Relaxed structures: I4/mmm Ca4Sb2O(001) on P63/mmc WSe2(0001)

5 cells of Ca4Sb2O(001) on 12 of WSe2(0001), with [1-10] along [11-20]; the film is strained by +3.6% and −0.3% in the plane and −0.7% along its normal. The learned potential PET-MAD placed the film on the substrate, for up to three pairs of terminations. DFT then relaxed up to 6 Å on each side of the interface, with the rest of the substrate held and the rest of the film rigid, and the same atoms of each slab alone.

The interface (60 Ca, 15 O, 30 Sb, 96 Se and 48 W atoms), relaxed in r2SCAN+rVV10:
249
Lattice="6.5986 0 0 -3.2993 17.1438 0 0 0 61.44" pbc="T T F"
Se 1.656 0.946 6.98
Se 4.955 0.946 6.98
Se 0.006 3.803 6.98
Se 3.306 3.803 6.98
Se 1.656 6.66 6.98
Se 4.955 6.66 6.98
Se 0.006 9.517 6.98
Se 3.306 9.517 6.98
Se -1.643 12.375 6.98
Se 1.656 12.375 6.98
Se 0.006 15.232 6.98
Se 3.306 15.232 6.98
W 0.004 1.898 8.643
W 3.303 1.898 8.643
W 1.653 4.755 8.643
W 4.953 4.755 8.643
W 0.004 7.613 8.643
W 3.303 7.613 8.643
W -1.646 10.47 8.643
W 1.653 10.47 8.643
W 0.004 13.327 8.643
W 3.303 13.327 8.643
W -1.646 16.185 8.643
W 1.653 16.185 8.643
Se 1.653 0.945 10.304
Se 4.953 0.945 10.304
Se 0.004 3.802 10.304
Se 3.303 3.802 10.304
Se 1.653 6.66 10.304
Se 4.953 6.66 10.304
Se 0.004 9.517 10.304
Se 3.303 9.517 10.304
Se -1.646 12.374 10.304
Se 1.654 12.374 10.304
Se 0.004 15.232 10.304
Se 3.303 15.232 10.304
Se 0 1.905 13.62
Se 3.299 1.905 13.62
Se 1.65 4.762 13.62
Se 4.949 4.762 13.62
Se 0 7.619 13.62
Se 3.299 7.619 13.62
Se -1.65 10.477 13.62
Se 1.65 10.477 13.62
Se 0 13.334 13.62
Se 3.299 13.334 13.62
Se -1.65 16.191 13.62
Se 1.65 16.191 13.62
W 1.65 0.952 15.286
W 4.949 0.952 15.286
W 0 3.81 15.286
W 3.299 3.81 15.286
W 1.65 6.667 15.286
W 4.949 6.667 15.286
W 0 9.524 15.286
W 3.299 9.524 15.286
W -1.65 12.382 15.286
W 1.65 12.382 15.286
W 0 15.239 15.286
W 3.299 15.239 15.286
Se 0 1.905 16.952
Se 3.299 1.905 16.952
Se 1.65 4.762 16.952
Se 4.949 4.762 16.952
Se 0 7.619 16.952
Se 3.299 7.619 16.952
Se -1.65 10.477 16.952
Se 1.65 10.477 16.952
Se 0 13.334 16.952
Se 3.299 13.334 16.952
Se -1.65 16.191 16.952
Se 1.65 16.191 16.952
Se 1.65 0.952 20.162
Se 4.949 0.952 20.162
Se 0 3.81 20.162
Se 3.299 3.81 20.162
Se 1.65 6.667 20.162
Se 4.949 6.667 20.162
Se 0 9.524 20.162
Se 3.299 9.524 20.162
Se -1.65 12.382 20.162
Se 1.65 12.382 20.162
Se 0 15.239 20.162
Se 3.299 15.239 20.162
W 0 1.905 21.828
W 3.299 1.905 21.828
W 1.65 4.762 21.828
W 4.949 4.762 21.828
W 0 7.619 21.828
W 3.299 7.619 21.828
W -1.65 10.477 21.828
W 1.65 10.477 21.828
W 0 13.334 21.828
W 3.299 13.334 21.828
W -1.65 16.191 21.828
W 1.65 16.191 21.828
Se 1.65 0.952 23.494
Se 4.949 0.952 23.494
Se 0 3.81 23.494
Se 3.299 3.81 23.494
Se 1.65 6.667 23.494
Se 4.949 6.667 23.494
Se 0 9.524 23.494
Se 3.299 9.524 23.494
Se -1.65 12.382 23.494
Se 1.65 12.382 23.494
Se 0 15.239 23.494
Se 3.299 15.239 23.494
Se -0.021 7.622 26.736
Se -1.684 10.49 26.741
Se -0.024 1.901 26.783
Se 3.262 1.906 26.799
Se 1.628 4.767 26.784
Se 4.913 4.753 26.75
Se 3.258 7.633 26.764
Se 1.628 10.502 26.773
Se -0.026 13.352 26.774
Se 3.264 13.357 26.788
Se -1.679 16.202 26.799
Se 1.62 16.201 26.797
W -0.039 3.817 28.427
W 1.607 6.684 28.44
W 4.926 6.67 28.396
W -0.04 9.527 28.401
W 3.285 9.541 28.432
W -1.675 12.381 28.426
W 1.614 0.956 28.473
W 4.921 0.966 28.453
W 3.282 3.819 28.455
W 1.612 12.402 28.452
W -0.031 15.241 28.461
W 3.272 15.254 28.465
Se -0.035 1.931 30.124
Se 3.271 1.916 30.14
Se 1.612 4.776 30.114
Se 4.93 4.79 30.09
Se -0.05 7.636 30.077
Se 3.284 7.627 30.095
Se -1.665 10.48 30.084
Se 1.609 10.474 30.098
Se -0.046 13.329 30.119
Se 3.282 13.333 30.122
Se -1.674 16.19 30.145
Se 1.614 16.206 30.135
Ca 4.231 0.681 33.193
Ca 0.95 4.106 33.244
Ca 4.213 7.531 33.249
Ca 0.954 10.96 33.25
Ca -2.375 14.396 33.219
Sb 0.936 0.677 33.568
Sb 4.23 4.092 33.576
Sb 0.942 7.531 33.578
Sb 4.228 10.974 33.577
Sb 0.938 14.399 33.563
O 0.935 4.106 35.743
O 4.235 7.534 35.736
O 0.935 10.963 35.739
O -2.364 14.393 35.742
O 4.234 0.677 35.758
Ca 2.584 2.382 35.8
Ca 5.881 2.388 35.794
Ca -0.713 5.818 35.791
Ca 2.586 5.815 35.803
Ca -0.714 9.249 35.79
Ca 2.586 9.251 35.803
Ca -0.717 12.681 35.79
Ca 2.583 12.687 35.799
Ca -0.711 16.106 35.791
Ca 2.586 16.113 35.792
Sb 0.935 0.677 38.048
Sb 4.235 4.106 38.048
Sb 0.935 7.535 38.048
Sb 4.235 10.963 38.048
Sb 0.935 14.392 38.048
Ca 4.234 0.677 38.461
Ca 0.935 4.106 38.461
Ca 4.234 7.535 38.461
Ca 0.935 10.963 38.461
Ca -2.365 14.392 38.461
Ca 0.934 0.679 41.223
Ca 4.234 4.107 41.223
Ca 0.934 7.536 41.223
Ca 4.234 10.965 41.223
Ca 0.934 14.394 41.223
Sb 4.233 0.677 41.636
Sb 0.934 4.106 41.636
Sb 4.233 7.535 41.636
Sb 0.934 10.964 41.636
Sb -2.365 14.392 41.636
O 0.934 0.679 43.877
Ca 2.585 2.392 43.878
Ca 5.883 2.391 43.878
O 4.234 4.108 43.877
Ca -0.714 5.821 43.878
Ca 2.583 5.82 43.878
O 0.934 7.537 43.877
Ca -0.716 9.249 43.878
Ca 2.585 9.249 43.878
O 4.234 10.965 43.877
Ca -0.714 12.678 43.878
Ca 2.583 12.678 43.878
O 0.934 14.394 43.877
Ca -0.716 16.106 43.878
Ca 2.585 16.107 43.878
Sb 4.235 0.677 46.119
Sb 0.935 4.106 46.119
Sb 4.235 7.535 46.119
Sb 0.935 10.963 46.119
Sb -2.364 14.392 46.119
Ca 0.935 0.677 46.532
Ca 4.234 4.106 46.532
Ca 0.935 7.535 46.532
Ca 4.234 10.963 46.532
Ca 0.935 14.392 46.532
Ca 4.234 0.679 49.295
Ca 0.934 4.107 49.295
Ca 4.234 7.536 49.295
Ca 0.934 10.965 49.295
Ca -2.365 14.394 49.295
Sb 0.934 0.677 49.708
Sb 4.233 4.106 49.708
Sb 0.934 7.535 49.708
Sb 4.233 10.964 49.708
Sb 0.934 14.392 49.708
Ca 2.585 2.391 51.945
Ca 5.886 2.392 51.944
Ca -0.714 5.819 51.945
Ca 2.586 5.82 51.944
Ca -0.713 9.249 51.944
Ca 2.585 9.248 51.945
Ca -0.714 12.677 51.945
Ca 2.586 12.678 51.944
Ca -0.713 16.107 51.944
Ca 2.585 16.106 51.945
O 4.234 0.677 52.001
O 0.935 4.106 52.001
O 4.234 7.535 52.001
O 0.935 10.964 52.001
O -2.364 14.392 52.001
Sb 0.933 0.676 54.202
Sb 4.233 4.105 54.202
Sb 0.933 7.534 54.202
Sb 4.233 10.962 54.202
Sb 0.933 14.391 54.202
Ca 4.236 0.678 54.429
Ca 0.937 4.107 54.429
Ca 4.236 7.535 54.429
Ca 0.937 10.964 54.429
Ca -2.362 14.393 54.429

The strained slab of I4/mmm Ca4Sb2O(001) alone (60 Ca, 15 O and 30 Sb atoms), relaxed in r2SCAN+rVV10:
105
Lattice="6.5986 0 0 -3.2993 17.1438 0 0 0 34.56" pbc="T T F"
Ca 4.234 0.676 6.72
Ca 0.935 4.106 6.719
Ca 4.235 7.533 6.719
Ca 0.936 10.963 6.721
Ca -2.364 14.392 6.718
Sb 4.232 10.961 6.95
Sb 0.933 0.675 6.951
Sb 4.23 4.105 6.95
Sb 0.933 7.533 6.95
Sb 0.932 14.392 6.95
O 0.934 4.105 9.15
O 4.233 0.675 9.151
Ca 2.585 2.389 9.213
Ca 5.884 2.389 9.211
Ca -0.716 5.818 9.213
Ca 2.583 5.816 9.213
O 4.233 7.531 9.152
Ca -0.715 9.248 9.212
Ca 2.583 9.245 9.212
O 0.934 10.961 9.151
Ca -0.715 12.675 9.212
Ca 2.588 12.675 9.214
O -2.367 14.389 9.151
Ca -0.716 16.105 9.213
Ca 2.582 16.102 9.212
Sb 0.934 0.676 11.46
Sb 4.233 4.105 11.46
Sb 0.934 7.533 11.46
Sb 4.233 10.962 11.46
Sb 0.934 14.391 11.46
Ca 4.233 0.676 11.873
Ca 0.933 4.105 11.873
Ca 4.233 7.534 11.873
Ca 0.933 10.962 11.873
Ca -2.366 14.391 11.873
Ca 0.933 0.677 14.635
Ca 4.232 4.106 14.635
Ca 0.933 7.535 14.635
Ca 4.232 10.964 14.635
Ca 0.933 14.392 14.635
Sb 4.232 0.676 15.048
Sb 0.932 4.105 15.048
Sb 4.232 7.534 15.048
Sb 0.932 10.962 15.048
Sb -2.367 14.391 15.048
O 0.933 0.678 17.29
Ca 2.584 2.391 17.29
Ca 5.881 2.39 17.29
O 4.232 4.106 17.29
Ca -0.716 5.819 17.29
Ca 2.582 5.819 17.29
O 0.933 7.535 17.29
Ca -0.718 9.248 17.29
Ca 2.584 9.248 17.29
O 4.232 10.964 17.29
Ca -0.716 12.677 17.29
Ca 2.582 12.676 17.29
O 0.933 14.393 17.29
Ca -0.718 16.105 17.29
Ca 2.584 16.106 17.29
Sb 4.233 0.676 19.532
Sb 0.934 4.105 19.532
Sb 4.233 7.533 19.532
Sb 0.934 10.962 19.532
Sb -2.365 14.391 19.532
Ca 0.933 0.676 19.944
Ca 4.233 4.105 19.944
Ca 0.933 7.534 19.944
Ca 4.233 10.962 19.944
Ca 0.933 14.391 19.944
Ca 4.232 0.677 22.707
Ca 0.933 4.106 22.707
Ca 4.232 7.535 22.707
Ca 0.933 10.964 22.707
Ca -2.366 14.392 22.707
Sb 0.932 0.676 23.12
Sb 4.232 4.105 23.12
Sb 0.932 7.534 23.12
Sb 4.232 10.962 23.12
Sb 0.932 14.391 23.12
O 4.233 0.676 25.413
Ca 2.584 2.389 25.357
Ca 5.884 2.39 25.357
O 0.933 4.105 25.413
Ca -0.716 5.818 25.357
Ca 2.585 5.819 25.357
O 4.233 7.534 25.413
Ca -0.715 9.248 25.357
Ca 2.584 9.247 25.357
O 0.933 10.962 25.413
Ca -0.716 12.676 25.357
Ca 2.585 12.677 25.357
O -2.366 14.391 25.413
Ca -0.715 16.105 25.357
Ca 2.584 16.104 25.357
Sb 0.932 0.675 27.614
Sb 4.231 4.104 27.614
Sb 0.932 7.532 27.614
Sb 4.231 10.961 27.614
Sb 0.932 14.39 27.614
Ca 4.235 0.677 27.842
Ca 0.935 4.105 27.842
Ca 4.235 7.534 27.842
Ca 0.935 10.963 27.842
Ca -2.364 14.392 27.842
